Relaxed surfaces of Rh3InTe2S3 (P212121)

Miller indices refer to the conventional cell with roughly a = 6.0 Å, b = 6.0 Å, c = 18.2 Å. A slab's termination, or an adsorbate's site, needn't be the most stable one. Unless it was free, the lattice is the bulk crystal's, which may come from another functional.

A (001) slab (4 In, 12 Rh, 12 S and 8 Te atoms), relaxed in r2SCAN+rVV10 with the first 16 atoms held:
36
Lattice="6.0522 0 0 0 6.0426 0 0 0 31.0661" pbc="T T F"
S 2.165 0.796 11.589
In 5.226 2.332 11.713
Te 2.281 3.803 13.285
S 5.326 5.36 13.265
Rh 3.091 0.152 13.878
Rh 5.987 3.173 14.144
Te 0.745 0.782 14.737
S 3.753 2.338 14.757
In 3.852 5.353 16.309
S 0.861 3.817 16.433
Rh 3.02 2.949 17.011
Rh 0.233 6.015 17.115
Te 5.418 2.311 17.782
S 2.426 0.698 17.916
S 5.453 5.345 19.245
Te 2.392 3.732 19.379
S 5.007 5.143 7.311
In 2.007 3.837 7.453
Rh 3.056 0.077 8.012
Rh 5.693 3.057 8.101
Te 0.588 0.709 8.522
S 3.598 2.278 8.708
S 0.612 3.733 10.126
Te 3.685 5.34 10.295
Rh 2.798 2.994 10.874
Rh 0.027 5.975 10.991
Rh 3.272 0.02 20.039
Rh 6.04 3.102 20.139
In 0.856 0.718 20.781
S 3.894 2.225 20.769
S 0.732 3.655 22.44
Te 3.782 5.239 22.474
Rh 2.983 2.807 22.911
Rh 0.106 5.905 23.152
S 2.221 0.692 23.72
Te 5.316 2.199 23.92

A (011) slab (8 In, 24 Rh, 24 S and 16 Te atoms), relaxed in r2SCAN+rVV10:
72
Lattice="6.0426 0 0 0 19.2535 0 0 0 27.3871" pbc="T T F"
S 5.27 7.533 7.018
Te 2.328 6.204 7.463
Rh 3.327 8.667 7.616
S 3.031 10.908 7.651
In 0.77 9.217 8.134
Rh 6.019 5.971 8.601
S 5.239 1.949 9.124
Rh 3.232 3.085 9.423
S 3.811 5.432 9.382
In 2.142 0.714 9.555
Rh 2.84 12.091 9.554
Te 0.789 3.832 9.789
Te 3.858 8.677 10.068
Te 5.409 12.108 10.107
S 0.778 7.268 10.467
Rh 5.843 0.154 10.595
Rh 0.132 9.605 10.618
S 5.105 15.443 10.821
S 3.693 18.483 10.869
S 2.315 10.487 11.011
Rh 3.001 16.277 11.112
Rh 3.003 6.64 11.334
Te 2.173 13.859 11.299
Te 0.621 17.186 11.609
Te 3.892 2.917 11.827
S 0.897 1.306 12.254
In 5.404 6.269 12.348
Rh 5.852 13.59 12.296
Rh 0.23 3.735 12.373
S 2.399 4.743 12.736
Rh 3.067 0.778 12.941
S 5.409 9.546 12.946
Rh 3.14 10.609 13.208
S 3.687 12.963 13.187
Te 2.366 8.16 13.342
In 0.717 11.559 13.713
In 3.738 16.256 13.674
Te 5.387 0.401 14.045
S 0.666 14.852 14.2
Rh 0.119 17.205 14.179
Rh 0.045 7.783 14.446
S 2.387 18.268 14.441
S 5.421 3.818 14.651
In 2.382 2.292 15.039
Rh 3.252 4.826 15.014
S 3.918 7.255 15.133
Rh 2.831 14.225 15.091
Te 0.871 5.644 15.56
Te 3.643 10.628 15.778
Rh 6.024 1.921 16.053
Te 5.195 13.956 16.088
Rh 6.023 11.538 16.275
S 5.337 17.328 16.376
S 0.672 9.332 16.518
S 2.084 12.371 16.566
Rh 2.821 8.407 16.792
Rh 3.153 18.21 16.769
S 3.799 1.293 16.92
Te 2.387 15.707 17.28
Te 0.836 19.137 17.319
Te 3.811 4.729 17.598
In 5.163 7.848 17.833
Rh 5.862 15.723 17.833
S 0.79 3.129 18.005
Rh 0.211 5.476 17.964
S 2.218 6.612 18.263
Rh 2.998 2.59 18.786
In 3.791 18.598 19.254
S 0.01 16.906 19.736
Rh 0.305 19.148 19.771
Te 5.349 2.357 19.924
S 2.248 1.028 20.369
